Relaxed surfaces of KNbTe2 (P63/mmc)

Miller indices refer to the conventional cell with roughly a = 3.8 Å, c = 17.5 Å. A slab's termination, or an adsorbate's site, needn't be the most stable one. Unless it was free, the lattice is the bulk crystal's, which may come from another functional.

A (0001) slab (4 K, 4 Nb and 8 Te atoms), relaxed in r2SCAN+rVV10:
16
Lattice="3.8575 0 0 0 6.6814 0 0 0 32.8856" pbc="T T F"
K 0 0.031 7.979
Te 1.929 1.145 10.395
Te 0 4.421 10.355
Nb 0 2.234 12.12
Nb 1.929 5.559 12.093
Te 0 4.464 13.844
Te 1.929 1.103 13.854
K 1.929 3.343 16.431
K 0 6.679 16.454
Te 0 2.238 19.031
Te 1.929 5.559 19.042
Nb 1.929 1.106 20.766
Nb 0 4.463 20.793
Te 0 2.196 22.49
Te 1.929 5.601 22.53
K 1.929 3.309 24.906

A (0001) slab (2 K, 2 Nb and 4 Te atoms), relaxed in r2SCAN+rVV10 with the first 3 atoms held:
8
Lattice="3.8575 0 0 -1.9288 3.3407 0 0 0 30.2944" pbc="T T F"
K 0 0 13.852
Te 1.929 1.114 16.443
Nb 0 2.227 18.183
Te 0 2.227 7.793
Nb 1.929 1.114 9.531
Te 0 2.227 11.279
Te 1.929 1.114 19.925
K 0 0 22.518

A (10-14) slab (8 K, 8 Nb and 16 Te atoms), relaxed in r2SCAN+rVV10 with the first 16 atoms held:
32
Lattice="3.8575 0 0 0 21.8801 0 0 0 27.3851" pbc="T T F"
Nb 1.929 17.829 11.488
Te 0 19.887 11.669
Te 1.929 15.091 12.189
K 1.929 0.739 12.37
K 1.929 11.679 12.37
Te 1.929 8.267 12.551
Te 0 3.471 13.071
Nb 1.929 5.529 13.252
Nb 0 15.789 14.133
Te 1.929 17.847 14.314
Te 0 13.05 14.834
K 0 9.639 15.015
K 0 20.579 15.015
Te 0 6.227 15.196
Te 1.929 1.43 15.716
Nb 0 3.488 15.897
K 0 4.427 7.91
Te 0 7.735 8.12
K 1.929 14.152 8.979
Te 0 17.048 9.55
Nb 1.929 9.008 9.709
Te 0 11.144 9.696
Te 1.929 5.03 10.487
Nb 0 7.067 10.861
Nb 1.929 14.251 16.524
Te 0 16.287 16.898
Te 1.929 10.174 17.689
Nb 0 12.31 17.676
Te 1.929 4.27 17.835
K 0 7.165 18.406
Te 1.929 13.582 19.265
K 1.929 16.89 19.475

A (10-13) slab (8 K, 8 Nb and 16 Te atoms), relaxed in r2SCAN+rVV10 with the first 10 atoms held:
32
Lattice="3.8575 0 0 1.9288 20.0154 0 0 0 26.886" pbc="T T F"
Te 3.858 18.355 11.487
K 3.858 14.997 12.118
Te 3.858 11.639 12.748
Te 1.929 1.353 13.23
Nb 1.929 19.304 13.323
K 3.858 4.153 13.563
Nb 3.858 9.018 13.804
Te 1.929 6.954 13.897
Te 1.929 16.682 14.379
K 1.929 13.324 15.009
K 3.858 8.134 7.751
Te 1.929 10.692 8.355
K 3.858 16.983 8.421
Te 1.929 19.88 8.602
Te 1.929 14.198 9.566
Nb 3.858 12.082 9.823
Te 3.858 2.967 10.245
Nb 1.929 0.893 10.42
K 1.929 5.567 10.641
Te 3.858 8.257 11.053
Nb 1.929 10.306 11.168
Te 1.929 10.036 15.595
Nb 3.858 18.112 15.879
Te 3.858 0.138 16.01
Nb 1.929 7.46 16.664
Te 3.858 5.355 16.819
Nb 1.929 16.345 17.307
K 1.929 2.63 17.449
Te 3.858 14.232 17.619
Te 3.858 8.48 18.471
K 1.929 11.399 18.714
Te 3.858 17.869 18.658

A (10-11) slab (16 K, 16 Nb and 32 Te atoms), relaxed in r2SCAN+rVV10 with the first 26 atoms held:
64
Lattice="7.715 0 0 1.9288 17.6447 0 0 0 28.6811" pbc="T T F"
Te 3.858 10.629 12.098
Te 7.715 10.629 12.098
Te 3.858 1.701 12.644
Te 7.715 1.701 12.644
K 1.929 7.874 12.7
K 5.786 7.874 12.7
Te 3.858 14.046 12.757
Te 7.715 14.046 12.757
Te 3.858 5.118 13.303
Te 7.715 5.118 13.303
Nb 1.929 3.199 14.067
Nb 5.786 3.199 14.067
K 1.929 16.38 14.341
K 5.786 16.38 14.341
Nb 3.858 11.916 14.614
Nb 7.715 11.916 14.614
Te 1.929 9.996 15.378
Te 5.786 9.996 15.378
Te 1.929 1.068 15.925
Te 5.786 1.068 15.925
K 3.858 7.241 15.981
K 7.715 7.241 15.981
Te 1.929 13.414 16.037
Te 5.786 13.414 16.037
Te 1.929 4.486 16.584
Te 5.786 4.486 16.584
K 7.717 0.255 7.473
Te 5.8 15.43 8.458
Te 1.932 11.671 8.674
Te 5.787 11.279 8.76
K 3.787 8.556 9.08
K 7.786 8.554 9.084
Te 1.927 2.432 9.305
Te 5.787 2.434 9.299
Nb 4.171 13.386 9.447
Nb 7.411 13.377 9.469
Te 1.934 15.06 9.609
Te 1.931 5.839 10.03
Te 5.784 5.856 10.021
Nb 3.862 3.862 10.788
Nb 7.71 3.866 10.795
K 4.037 17.159 10.888
K 7.548 17.163 10.89
Nb 1.939 12.613 11.344
Nb 5.776 12.454 11.406
Nb 3.847 2.502 17.337
Nb 7.725 2.661 17.275
K 3.678 15.601 17.793
K 7.882 15.596 17.791
Nb 5.791 11.249 17.886
Nb 1.924 11.253 17.894
Te 3.855 9.276 18.651
Te 7.718 9.259 18.66
Te 3.852 0.054 19.072
Nb 1.616 1.729 19.234
Nb 6.09 1.737 19.212
Te 3.859 12.683 19.376
Te 7.714 12.681 19.383
K 1.999 6.559 19.601
K 5.716 6.561 19.597
Te 7.714 3.836 19.921
Te 3.855 3.443 20.007
Te 1.915 17.33 20.223
K 5.784 14.859 21.208
